Relaxed surfaces of Hf2TiO6 (P212121)

Miller indices refer to the conventional cell with roughly a = 4.9 Å, b = 8.5 Å, c = 9.3 Å. A slab's termination, or an adsorbate's site, needn't be the most stable one. Unless it was free, the lattice is the bulk crystal's, which may come from another functional.

A (120) slab (32 Hf, 96 O and 16 Ti atoms), relaxed in r2SCAN:
144
Lattice="9.3766 0 0 0 13.1376 0 0 0 28.0689" pbc="T T F"
O 1.827 0.536 7.444
O 0.228 8.763 7.699
O 9.103 11.87 8.103
O 9.299 5.831 8.247
O 5.985 6.314 8.165
O 2.822 8.34 8.245
Ti 3.254 1.023 8.336
O 2.476 5.815 8.339
O 5.141 9.083 8.309
O 4.282 12.193 8.315
Ti 1.159 7.387 8.424
O 3.098 2.97 8.498
O 5.178 1.394 8.708
O 0.187 2.481 8.659
Hf 3.527 10.307 8.67
O 6.822 3.908 8.811
Hf 4.249 6.884 8.811
Hf 0.394 0.351 8.945
Hf 1.26 4.222 8.932
Hf 8.959 10.12 8.982
Hf 7.561 5.983 9.32
O 7.712 0.79 9.401
O 6.946 10.919 9.366
Hf 5.996 12.774 9.449
Hf 4.987 3.278 9.525
O 7.584 8.229 9.459
O 1.668 10.653 9.51
Ti 7.974 2.771 9.831
O 2.46 0.729 9.936
Ti 6.141 9.237 9.859
O 4.391 5.127 10.097
O 0.943 7.591 10.176
O 8.83 4.401 10.274
O 4.403 10.422 10.384
O 4.903 7.768 10.496
O 1.82 4.02 10.813
O 0.421 12.688 10.866
O 6.434 2.848 11.009
O 9.044 10.092 11.051
O 3.995 2.708 11.319
O 5.254 13.074 11.272
O 9.004 2.142 11.442
O 7.061 6.288 11.376
Ti 1.328 11.02 11.383
Hf 3.248 0.806 11.847
Ti 3.363 4.523 11.779
O 3.097 6.405 11.945
O 6.283 9.552 11.919
O 2.247 9.446 11.977
Hf 1.436 7.563 12.138
O 2.886 11.926 12.074
O 0.392 5.786 12.311
Hf 5.164 6.839 12.278
Hf 0.442 3.748 12.39
Hf 4.178 10.191 12.373
O 7.514 12.069 12.43
Hf 9.027 0.386 12.552
O 5.011 4.815 12.752
Hf 8.004 10.033 12.83
O 1.596 1.33 12.894
O 8.853 8.121 12.909
Hf 6.176 3.116 13.013
Ti 8.088 6.346 12.995
Ti 6.056 12.984 13.1
O 7.244 1.339 13.154
O 7.827 4.249 13.235
O 0.475 11.309 13.178
O 2.427 4.137 13.342
O 4.267 8.384 13.269
O 4.591 1.13 13.425
O 5.063 11.463 13.691
O 6.511 6.908 13.85
O 1.823 7.56 14.219
O 0.375 3.005 14.378
O 9.279 0.2 14.644
O 7.115 10.331 14.727
O 8.956 6.084 14.8
O 3.139 10.219 14.834
O 5.163 3.159 14.891
O 2.556 13.129 14.915
Ti 1.367 1.484 14.969
Ti 3.399 8.122 15.073
Hf 1.488 11.352 15.056
O 6.284 0.001 15.174
Hf 3.316 4.434 15.239
O 4.165 6.347 15.16
O 0.323 9.653 15.317
Hf 4.339 0.945 15.516
O 2.826 2.399 15.639
Hf 8.867 4.277 15.695
Hf 5.13 10.72 15.679
Hf 0.476 7.629 15.791
O 5.08 8.682 15.758
Hf 6.124 6.905 15.931
O 7.574 2.542 15.995
O 6.935 5.022 16.092
O 7.785 8.063 16.124
Hf 7.936 0.525 16.222
O 1.595 4.916 16.15
Ti 8.051 9.945 16.29
O 4.315 12.326 16.627
Ti 6.017 3.448 16.686
O 2.372 8.179 16.693
O 8.683 11.759 16.75
O 0.566 1.394 16.797
O 4.355 4.376 17.018
O 1.745 11.62 17.06
O 5.109 1.78 17.203
O 6.508 10.448 17.256
O 0.215 6.7 17.572
O 9.092 4.046 17.684
O 4.142 10.067 17.795
O 5.632 6.877 17.893
O 9.079 9.341 17.971
O 7.148 0.601 18.132
Ti 1.453 5.231 18.21
Ti 3.286 11.697 18.238
Hf 0.299 11.19 18.544
Hf 1.307 1.694 18.62
O 6.356 3.815 18.559
O 2.896 6.239 18.61
O 3.024 0.54 18.668
O 2.258 3.549 18.702
Hf 2.873 8.484 18.749
Hf 5.082 0.979 19.124
Hf 4.271 4.348 19.086
Hf 5.948 10.246 19.137
Hf 8.937 7.584 19.258
O 2.134 10.56 19.258
Hf 8.216 4.161 19.399
O 4.875 11.987 19.41
O 0.49 13.074 19.361
Ti 5.847 7.081 19.645
O 7.786 11.498 19.571
Ti 7.942 0.307 19.732
O 7.165 8.652 19.73
O 8.97 2.275 19.753
O 0.452 5.385 19.76
O 7.51 6.128 19.824
O 4.611 8.637 19.822
O 1.296 8.154 19.904
O 4.415 2.597 19.966
O 4.917 5.705 20.37
O 6.516 0.794 20.625

A (120) slab (32 Hf, 96 O and 16 Ti atoms), relaxed in r2SCAN with the first 58 atoms held:
144
Lattice="9.3766 0 0 0 13.1376 0 0 0 27.9079" pbc="T T F"
O 9.094 2.138 11.419
Ti 1.45 10.96 11.476
O 4.093 2.796 11.625
Hf 3.455 0.804 11.658
Ti 3.238 4.595 11.657
O 0.081 5.897 11.902
O 2.481 9.406 11.9
Hf 1.234 7.736 11.98
O 6.395 9.645 11.982
O 2.922 11.931 12.032
Hf 0.342 3.863 12.31
Hf 4.346 10.401 12.282
Hf 9.035 0.386 12.527
Hf 5.03 6.924 12.499
O 1.707 1.143 12.827
Hf 5.922 3.051 12.828
O 7.61 11.994 12.776
O 7.169 1.381 12.909
O 4.77 4.89 12.907
O 7.67 4.252 13.024
Ti 7.926 6.192 13.152
O 8.782 7.991 13.183
Hf 8.143 9.984 13.151
O 2.207 4.363 13.251
O 0.595 11.209 13.259
Ti 6.139 12.964 13.332
O 4.406 8.649 13.39
O 4.607 1.103 13.474
O 4.971 11.493 13.887
O 6.455 6.861 14.048
O 1.767 7.607 14.021
O 0.282 2.975 14.182
O 9.295 0.227 14.595
Ti 1.45 1.503 14.737
O 9.094 5.819 14.679
O 5.283 3.259 14.81
O 6.896 10.105 14.818
Hf 3.455 4.484 14.918
O 4.093 6.477 14.886
Ti 3.238 8.276 14.917
O 2.982 10.216 15.045
O 6.395 0.188 15.242
O 0.081 9.578 15.162
Hf 1.234 11.417 15.24
O 2.481 13.087 15.16
O 2.922 2.474 15.293
Hf 4.346 0.944 15.542
Hf 0.342 7.544 15.57
Hf 9.035 4.067 15.787
Hf 5.03 10.604 15.759
O 7.61 2.537 16.037
O 1.707 4.823 16.087
Hf 5.922 6.732 16.089
O 7.169 5.062 16.169
O 4.77 8.571 16.167
Hf 8.143 0.527 16.411
O 8.782 11.672 16.444
O 4.406 12.33 16.65
O 1.846 0.434 7.475
O 0.287 8.789 7.692
O 5.181 1.181 7.877
O 2.935 8.222 8.118
O 9.374 5.857 8.209
O 9.178 11.754 8.201
Ti 3.319 0.904 8.328
Ti 1.245 7.346 8.274
O 4.224 12.017 8.294
O 2.555 5.754 8.36
O 5.228 8.919 8.416
O 3.068 2.883 8.509
O 6.74 3.342 8.452
O 6.186 6.168 8.545
O 0.202 2.417 8.591
Hf 3.552 10.166 8.645
Hf 1.254 4.163 8.837
Hf 4.352 6.825 8.941
Hf 0.436 0.301 8.971
Hf 9.075 10.035 9.111
Hf 5.917 12.84 9.3
O 7.667 0.732 9.414
Hf 4.989 3.079 9.365
O 6.997 10.893 9.434
Ti 7.921 2.705 9.634
Hf 7.806 6.222 9.591
O 7.722 8.287 9.616
O 1.743 10.538 9.599
O 2.26 0.635 9.969
O 4.653 1.126 10.045
O 0.983 7.623 10.02
Ti 6.204 9.303 9.96
O 8.746 4.368 10.095
O 4.335 4.961 10.105
O 4.494 10.375 10.321
O 4.875 7.74 10.646
O 1.76 3.964 10.759
O 6.456 3.015 10.891
O 0.281 12.472 10.933
O 9.262 9.744 11.347
O 6.879 6.382 11.581
O 5.343 12.603 11.593
O 2.978 6.51 11.917
O 7.673 7.939 16.278
Ti 7.912 9.786 16.314
Ti 6.105 3.552 16.452
O 0.613 1.763 16.575
O 2.134 8.054 16.605
O 4.624 4.742 16.827
O 4.989 2.031 17.171
O 1.773 11.401 17.256
O 6.464 10.454 17.425
O 0.162 6.595 17.467
O 0.014 3.847 17.851
Ti 1.595 5.261 18.015
O 9.025 9.429 18.022
O 5.746 6.745 18.138
O 3.941 10.108 18.13
O 0.118 0.213 18.411
O 6.967 0.716 18.35
Hf 1.284 2.065 18.396
Hf 3.048 8.194 18.421
Ti 3.137 11.798 18.43
O 6.585 3.951 18.549
O 3.115 6.157 18.52
O 2.873 0.708 18.566
O 2.551 3.62 18.614
Hf 0.268 11.211 18.624
Hf 4.887 1.024 18.861
Hf 4.563 4.437 18.97
Hf 9.025 7.617 19.119
Hf 5.722 10.171 19.224
Hf 8.329 4.306 19.466
O 1.471 8.296 19.546
O 4.916 12.098 19.504
Ti 8.204 0.523 19.634
O 0.624 5.499 19.638
O 1.912 11.388 19.714
Ti 5.955 7.082 19.841
O 7.183 8.729 19.758
O 9.067 2.3 19.935
O 4.761 2.582 19.937
O 4.636 8.514 19.867
O 7.697 6.211 20.016
O 8.175 11.9 20.009
O 5.043 5.617 20.473

A (112) slab (32 Hf, 96 O and 16 Ti atoms), relaxed in r2SCAN with the first 56 atoms held:
144
Lattice="10.0031 0 0 4.8341 12.699 0 0 0 27.8755" pbc="T T F"
O 2.549 5.027 11.48
Hf 4.604 5.407 11.451
O 9.307 8.603 11.777
O 6.245 10.957 11.939
O 7.345 6.683 12.077
Hf 7.959 12.262 12.219
O 7.073 1.765 12.311
Hf 4.19 10.963 12.32
Hf 9.096 2.362 12.449
O 10.99 3.251 12.422
Hf 7.285 8.793 12.359
O 6.055 4.365 12.504
Hf 10.835 9.832 12.543
O 4.73 0.8 12.714
O 9.524 0.351 12.801
Hf 10.839 5.424 12.754
O 12.852 9.555 12.936
Ti 3.7 7.8 13.124
O 3.528 3.005 13.154
O 5.391 8.848 13.246
O 8.408 10.482 13.222
Ti 7.627 5.197 13.325
Hf 5.545 2.64 13.466
O 4.439 6.074 13.486
O 11.911 7.104 13.508
O 11.452 11.702 13.534
O 2.053 0.466 13.823
O 9.234 6.029 13.941
O 7.973 3.374 14.052
O 10.326 9.03 14.348
O 4.754 11.041 14.347
O 11.626 4.545 14.507
O 7.593 8.42 14.476
Ti 0.261 0.147 14.552
O 10.135 2.14 14.641
Hf 2.187 2.519 14.613
O 6.89 5.715 14.939
O 6.37 1.549 15.047
O 3.828 8.069 15.101
Ti 8.754 9.922 15.103
O 4.928 3.795 15.239
Hf 5.542 9.375 15.381
Hf 4.868 5.906 15.521
Hf 11.776 8.075 15.481
O 9.49 11.576 15.473
O 8.573 0.363 15.584
Hf 11.513 12.173 15.61
O 3.638 1.477 15.666
Hf 8.418 6.945 15.705
Hf 8.422 2.536 15.916
O 7.147 10.612 15.876
O 11.941 10.162 15.962
O 10.435 6.667 16.097
O 5.991 7.594 16.384
Hf 7.962 12.451 16.628
O 9.494 4.216 16.669
O 6.533 6.488 7.375
O 5.141 3.956 7.884
O 10.473 1.962 8.025
O 6.538 10.099 8.159
O 7.654 1.664 8.255
Ti 5.179 5.738 8.265
O 4.76 7.921 8.435
Hf 6.788 8.177 8.531
O 11.636 11.527 8.493
O 3.921 0.902 8.56
Ti 9.096 2.776 8.854
O 11.463 7.376 8.926
O 9.679 4.613 8.992
O 9.473 9.784 9.039
Hf 1.95 1.098 9.152
Hf 5.791 2.615 9.181
O 3.493 5.852 9.256
O 8.502 7.241 9.266
Hf 9.755 11.822 9.262
O 5.143 12.338 9.29
Hf 12.977 12.647 9.321
O 2.046 3.23 9.628
Hf 11.531 5.372 9.562
O 7.356 3.74 9.656
Hf 3.25 8.261 9.68
Ti 6.071 10.723 9.802
Ti 10.009 8.339 9.944
O 6.024 5.9 9.958
O 7.682 11.815 10.037
O 6.106 0.715 10.095
Hf 8.149 5.521 10.293
O 4.254 10.027 10.33
O 9.213 1.874 10.449
O 6.673 8.89 10.417
O 4.532 3.348 10.696
O 11.592 9.089 10.756
O 10.314 6.226 10.942
O 2.291 1.226 11.179
O 12.727 11.936 11.206
O 3.966 7.391 11.317
O 9.941 11.401 11.306
Ti 2.667 3.014 11.383
O 8.826 4.424 11.919
Ti 6.354 0.11 11.999
Ti 11.176 4.886 16.269
O 2.961 5.899 16.338
O 1.084 0.116 16.374
Ti 5.18 2.329 16.461
O 2.028 3.188 16.67
O 8.991 8.769 16.692
O 6.879 3.21 17.089
O 4.687 10.199 17.154
O 5.621 0.521 17.268
O 7.912 6.179 17.493
O 5.133 5.438 17.577
O 12.255 8.066 17.585
O 12.513 11.888 17.65
O 9.274 1.762 17.682
Hf 14.49 12.413 17.825
Ti 12.294 9.889 17.987
O 4.553 2.803 18.102
O 8.484 11.155 18.067
O 11.333 5.207 18.28
O 2.748 0.885 18.436
Hf 3.255 6.186 18.35
Ti 6.268 6.874 18.378
Hf 2.462 2.921 18.623
Hf 9.377 5.539 18.658
O 6.972 8.579 18.753
Hf 8.994 9.169 18.817
O 10.765 10.217 18.842
Hf 6.185 3.868 18.883
O 4.589 7.599 18.995
Hf 5.25 9.667 18.993
Hf 6.461 0.183 19.11
O 5.85 11.585 19.163
O 8.396 3.979 19.429
O 9.534 7.329 19.422
Ti 9.047 2.186 19.468
O 3.45 4.528 19.469
O 13.39 10.017 19.464
Ti 8.018 11.924 19.637
O 8.646 0.382 19.683
O 6.752 2.078 19.652
O 6.514 5.694 19.704
O 10.79 2.563 19.763
O 9.635 12.638 20.132
O 8.172 10.29 20.359
